Relaxed structures: Pbca HfO2(010) on Cmcm CsCuO(100)

2 cells of HfO2(010) on 1 of CsCuO(100), with [100] along [001]; the film is strained by −2.0% and −2.4% in the plane and +1.8% along its normal. The learned potential PET-MAD placed the film on the substrate, for up to three pairs of terminations. DFT then relaxed up to 6 Å on each side of the interface, with the rest of the substrate held and the rest of the film rigid, and the same atoms of each slab alone.

The interface (16 Cs, 16 Cu, 32 Hf and 80 O atoms), relaxed in r2SCAN+rVV10:
144
Lattice="4.9161 0 0 0 10.2176 0 0 0 56" pbc="T T F"
Cs 1.233 2.037 6.558
Cs 3.693 8.2 6.563
O 3.677 3.778 6.715
Cu 2.45 5.121 6.707
Cu 4.91 5.117 6.706
O 1.221 6.461 6.713
Cu 0 0.002 9.496
Cu 2.457 0.006 9.496
O 1.227 1.343 9.49
O 3.684 8.884 9.497
Cs 3.691 3.24 9.638
Cs 1.236 6.99 9.642
Cs 1.229 1.838 12.597
O 3.687 3.764 12.597
Cu 0 5.109 12.597
Cu 2.458 5.109 12.597
O 1.229 6.453 12.597
Cs 3.687 8.38 12.597
Cu 0 0 15.6
Cu 2.458 0 15.6
O 1.229 1.344 15.6
Cs 3.687 3.271 15.6
Cs 1.229 6.947 15.6
O 3.687 8.873 15.6
Cs 1.229 1.838 18.604
O 3.687 3.764 18.604
Cu 0 5.109 18.604
Cu 2.458 5.109 18.604
O 1.229 6.453 18.604
Cs 3.687 8.38 18.604
Cu 0 0 21.607
Cu 2.458 0 21.607
O 1.229 1.344 21.607
Cs 3.687 3.271 21.607
Cs 1.229 6.947 21.607
O 3.687 8.873 21.607
O 1.307 6.364 24.51
Cs 3.698 8.371 24.518
Cs 1.397 1.654 24.648
Cu 0.081 5.028 24.572
Cu 2.538 5.039 24.621
O 3.765 3.71 24.681
O 4.159 0.369 26.451
Cs 0.936 6.942 27.422
Cs 3.969 3.125 27.543
Cu 2.962 10.005 27.677
Cu 0.502 10.103 27.655
O 1.731 9.495 28.94
O 4.484 0.888 29.877
O 2.056 2.111 29.945
O 4.663 5.832 29.887
O 2.243 6.695 29.86
Hf 1.344 0.297 30.62
Hf 3.768 7.363 30.942
Hf 3.744 2.309 31.036
Hf 1.321 5.375 31.017
O 0.146 8.88 31.722
O 0.127 3.761 31.819
O 2.593 9.005 31.767
O 2.593 3.947 31.887
O 2.585 1.232 32.305
O 0.144 1.293 32.361
O 0.165 6.425 32.354
O 2.636 6.398 32.371
Hf 1.371 2.709 33.249
Hf 1.388 7.928 33.227
Hf 3.847 10.025 33.191
Hf 3.852 4.917 33.301
O 3.271 3.151 34.177
O 0.809 4.492 34.179
O 3.262 8.282 34.172
O 0.788 9.618 34.178
O 3.262 0.613 35.015
O 0.813 7.058 35.024
O 0.819 1.963 35.058
O 3.276 5.706 35.064
Hf 1.393 0.179 35.97
Hf 3.851 2.385 35.971
Hf 1.393 5.288 35.97
Hf 3.851 7.493 35.971
O 2.588 3.785 36.919
O 0.131 3.887 36.92
O 2.588 8.894 36.919
O 0.131 8.996 36.92
O 0.15 1.234 37.375
O 2.608 1.33 37.375
O 0.15 6.343 37.375
O 2.608 6.439 37.375
Hf 1.346 2.731 38.324
Hf 3.804 4.941 38.324
Hf 1.346 7.84 38.324
Hf 3.804 10.05 38.324
O 4.394 3.171 39.26
O 1.935 4.503 39.258
O 4.394 8.28 39.26
O 1.935 9.612 39.258
O 4.394 0.616 40.111
O 1.936 1.948 40.112
O 4.394 5.724 40.111
O 1.936 7.057 40.112
Hf 1.346 0.178 41.045
Hf 3.804 2.386 41.047
Hf 1.346 5.287 41.045
Hf 3.804 7.494 41.047
O 0.151 3.787 41.995
O 2.609 3.886 41.995
O 0.151 8.896 41.995
O 2.609 8.995 41.995
O 0.131 1.332 42.45
O 0.131 6.441 42.45
O 2.589 1.231 42.451
O 2.589 6.34 42.451
Hf 1.393 2.731 43.399
Hf 3.853 4.941 43.4
Hf 1.393 7.84 43.399
Hf 3.853 10.05 43.4
O 3.254 3.169 44.344
O 0.796 4.503 44.345
O 3.254 8.278 44.344
O 0.796 9.612 44.345
O 3.242 0.623 45.189
O 0.783 1.94 45.188
O 3.242 5.731 45.189
O 0.783 7.049 45.188
Hf 1.383 0.216 46.134
Hf 3.84 2.346 46.133
Hf 1.383 5.325 46.134
Hf 3.84 7.455 46.133
O 0.181 3.838 47.025
O 2.639 3.834 47.024
O 0.181 8.947 47.025
O 2.639 8.943 47.024
O 0.11 1.183 47.583
O 2.567 1.38 47.582
O 0.11 6.292 47.583
O 2.567 6.488 47.582
Hf 1.282 2.864 48.456
Hf 3.74 4.808 48.456
Hf 1.282 7.973 48.456
Hf 3.74 9.917 48.456
O 4.522 3.256 49.436
O 2.063 4.419 49.432
O 4.522 8.365 49.436
O 2.063 9.528 49.432

The strained slab of Pbca HfO2(010) alone (32 Hf and 64 O atoms), relaxed in r2SCAN+rVV10:
96
Lattice="4.9161 0 0 0 10.2176 0 0 0 33.6" pbc="T T F"
O 4.508 0.652 7.082
O 2.05 1.868 7.082
O 4.508 5.761 7.082
O 2.05 6.977 7.082
Hf 1.298 0.287 8.028
Hf 3.756 2.233 8.028
Hf 1.298 5.396 8.028
Hf 3.756 7.342 8.028
O 0.123 3.713 8.915
O 2.581 3.916 8.915
O 0.123 8.821 8.915
O 2.581 9.025 8.915
O 0.192 1.263 9.468
O 2.65 1.257 9.468
O 0.192 6.372 9.468
O 2.65 6.365 9.468
Hf 1.393 2.745 10.355
Hf 3.85 4.884 10.355
Hf 1.392 7.853 10.355
Hf 3.85 9.993 10.355
O 3.261 3.151 11.296
O 0.803 4.478 11.296
O 3.261 8.26 11.296
O 0.803 9.586 11.296
O 3.275 0.587 12.152
O 0.817 1.933 12.152
O 3.275 5.696 12.152
O 0.817 7.042 12.152
Hf 1.401 0.157 13.085
Hf 3.859 2.363 13.085
Hf 1.401 5.266 13.085
Hf 3.859 7.472 13.085
O 2.596 3.763 14.034
O 0.139 3.865 14.035
O 2.596 8.872 14.034
O 0.139 8.974 14.035
O 0.158 1.212 14.49
O 2.616 1.308 14.49
O 0.158 6.321 14.49
O 2.616 6.417 14.49
Hf 1.353 2.71 15.439
Hf 3.812 4.919 15.439
Hf 1.353 7.818 15.439
Hf 3.812 10.028 15.439
O 4.402 3.149 16.375
O 1.943 4.481 16.372
O 4.402 8.258 16.375
O 1.943 9.59 16.372
O 4.402 0.594 17.226
O 1.944 1.927 17.227
O 4.402 5.703 17.226
O 1.944 7.035 17.227
Hf 1.354 0.156 18.16
Hf 3.812 2.364 18.162
Hf 1.354 5.265 18.16
Hf 3.812 7.473 18.162
O 0.159 3.765 19.11
O 2.616 3.864 19.11
O 0.159 8.874 19.11
O 2.616 8.973 19.11
O 2.597 1.209 19.566
O 0.139 1.31 19.564
O 2.597 6.318 19.566
O 0.139 6.419 19.564
Hf 1.401 2.709 20.514
Hf 3.86 4.919 20.515
Hf 1.401 7.818 20.514
Hf 3.86 10.028 20.515
O 3.262 3.148 21.459
O 0.804 4.481 21.46
O 3.262 8.256 21.459
O 0.804 9.59 21.46
O 3.25 0.601 22.304
O 0.791 1.919 22.302
O 3.25 5.71 22.304
O 0.791 7.028 22.302
Hf 1.391 0.195 23.249
Hf 3.848 2.325 23.248
Hf 1.391 5.303 23.249
Hf 3.848 7.433 23.248
O 0.189 3.816 24.14
O 2.647 3.812 24.139
O 0.189 8.925 24.14
O 2.647 8.921 24.139
O 0.118 1.161 24.698
O 2.575 1.358 24.697
O 0.118 6.27 24.698
O 2.575 6.467 24.697
Hf 1.29 2.842 25.571
Hf 3.748 4.787 25.571
Hf 1.29 7.951 25.571
Hf 3.748 9.895 25.571
O 2.071 4.397 26.547
O 2.071 9.506 26.547
O 4.53 3.234 26.551
O 4.53 8.343 26.551
